Relaxed structures from a DFT study of the aqueous equilibrium [NbCl5(H2O)] + Cl⁻ ⇌ [NbCl6]⁻ + H2O

They can include metastable forms and fragments. Learned potentials proposed many of the starting structures.

A dissolved species (5 Cl, 2 H, 1 Nb and 1 O atoms, singlet), relaxed in B3LYP-D4 in a continuum of water:
9
pbc="F F F"
Nb 0.051 0.428 0.571
Cl 0.628 -1.605 1.591
Cl 0.115 1.776 2.425
Cl -2.232 -0.084 0.88
Cl -0.543 2.041 -1.027
Cl 2.324 0.8 0.069
O -0.014 -0.882 -1.22
H 0.038 -1.853 -1.2
H -0.367 -0.621 -2.089

A dissolved species with 12 outer waters (5 Cl, 26 H, 1 Nb and 13 O atoms, singlet), relaxed in B3LYP-D4 in a continuum of water:
45
pbc="F F F"
Nb -1.494 1.843 2.341
Cl -0.917 0.209 3.949
Cl -2.847 3.071 3.822
Cl -3.354 0.532 1.669
Cl -1.874 3.335 0.537
Cl 0.436 3.08 2.97
O -0.357 0.789 1.002
H 0.247 -0.048 1.269
H -0.691 0.584 0.016
O 2.979 -0.325 3.158
H 3.528 -0.986 3.607
H 3.5 -0.051 2.359
O 2.087 2.124 -0.102
H 1.285 1.872 0.392
H 2.086 3.093 -0.129
O 1.476 0.475 -2.253
H 1.764 1.166 -1.614
H 0.517 0.367 -2.053
O -1.147 -2.916 1.609
H -0.356 -2.335 1.699
H -1.787 -2.574 2.252
O 2.529 -1.502 -0.691
H 2.158 -0.877 -1.366
H 2.675 -2.345 -1.144
O 1.024 -1.206 1.536
H 1.548 -1.394 0.712
H 1.7 -0.972 2.229
O -3.489 1.155 -2.063
H -3.829 1.802 -1.425
H -3.952 0.307 -1.842
O -1.094 0.177 -1.302
H -1.927 0.635 -1.599
H -1.349 -0.78 -1.212
O 1.795 1.345 -4.858
H 2.475 0.775 -5.249
H 1.699 1.02 -3.931
O -1.947 -2.352 -0.91
H -1.683 -2.606 0.015
H -1.632 -3.067 -1.484
O 4.093 0.371 0.76
H 3.746 -0.384 0.24
H 3.489 1.103 0.504
O -4.463 -1.345 -1.491
H -3.616 -1.775 -1.225
H -5.029 -1.395 -0.705

A dissolved species (6 Cl and 1 Nb atoms, charge -1, singlet), relaxed in B3LYP-D4 in a continuum of water:
7
pbc="F F F"
Nb 0 0 0
Cl -2.216 -0.507 -0.705
Cl -0.661 -0.276 2.27
Cl 0.565 -2.309 -0.117
Cl -0.564 2.309 0.117
Cl 2.216 0.507 0.706
Cl 0.66 0.276 -2.271

A dissolved species with 12 outer waters (6 Cl, 24 H, 1 Nb and 12 O atoms, charge -1, singlet), relaxed in B3LYP-D4 in a continuum of water:
43
pbc="F F F"
Nb 4.126 -0.706 0.151
Cl 2.992 -0.249 -1.916
Cl 2.512 0.609 1.285
Cl 2.737 -2.643 0.423
Cl 5.481 1.207 -0.17
Cl 5.188 -1.185 2.211
Cl 5.708 -2.036 -1.016
O -3.969 0.709 -1.279
H -3.883 -0.095 -0.712
H -3.111 0.758 -1.752
O -0.107 -1.596 -1.492
H -0.363 -1.379 -0.556
H 0.831 -1.349 -1.559
O -3.539 2.717 0.543
H -3.946 2.461 1.384
H -3.798 2.004 -0.097
O 0.604 2.4 -3.339
H 0.879 2.75 -2.455
H 0.289 3.173 -3.83
O -0.945 1.782 0.165
H -1.133 1.424 -0.737
H -1.793 2.21 0.426
O 1.206 3.208 -0.768
H 1.988 2.737 -0.439
H 0.44 2.758 -0.332
O -3.569 -1.505 0.36
H -2.65 -1.32 0.677
H -4.121 -1.482 1.156
O -0.988 -0.873 0.965
H -0.904 0.105 0.88
H -0.436 -1.165 1.732
O -0.213 -4.368 -1.628
H -0.195 -3.382 -1.602
H -1.013 -4.585 -2.128
O -1.372 0.725 -2.383
H -0.919 -0.13 -2.203
H -0.703 1.301 -2.826
O 1.71 -0.145 4.75
H 1.448 0.764 4.532
H 2.674 -0.147 4.637
O 0.57 -1.93 2.956
H 1.306 -2.247 2.407
H 0.984 -1.285 3.578

A dissolved species with 12 outer waters (6 Cl, 24 H, 1 Nb and 12 O atoms, charge -1, singlet), relaxed in B3LYP-D4 in a continuum of water:
43
pbc="F F F"
Nb -0.465 -1.392 -2.909
Cl -2.758 -1.773 -2.496
Cl 0.112 -3.029 -1.23
Cl -0.45 -3.112 -4.538
Cl -0.408 0.289 -1.255
Cl 1.861 -1.027 -3.327
Cl -1.026 0.214 -4.578
O 0.834 -3.402 3.433
H -0.147 -3.534 3.515
H 1.129 -3.131 4.315
O 0.22 2.673 1.746
H 1.04 2.106 1.671
H 0.399 3.297 2.466
O 3.246 1.185 -1.05
H 2.81 1.99 -1.442
H 2.891 0.444 -1.566
O 2.071 3.386 -2.107
H 1.233 3.577 -1.622
H 1.8 3.118 -3.014
O 2.3 0.993 1.525
H 2.647 1.039 0.6
H 1.841 0.125 1.586
O -3.318 -0.384 0.927
H -3.21 0.004 0.045
H -2.564 -0.019 1.465
O -0.21 3.954 -0.638
H -0.09 3.486 0.226
H -1.007 3.563 -1.027
O -1.873 -3.723 3.452
H -2.161 -3.449 2.542
H -2.303 -3.094 4.051
O -1.243 0.387 2.464
H -0.841 1.258 2.254
H -0.548 -0.261 2.201
O -2.633 -3.032 0.921
H -1.875 -3.112 0.32
H -2.887 -2.075 0.881
O 0.78 -1.335 1.678
H 0.605 -1.741 0.814
H 0.863 -2.092 2.316
O 1.461 2.532 -4.687
H 0.755 1.864 -4.67
H 1.116 3.235 -5.26
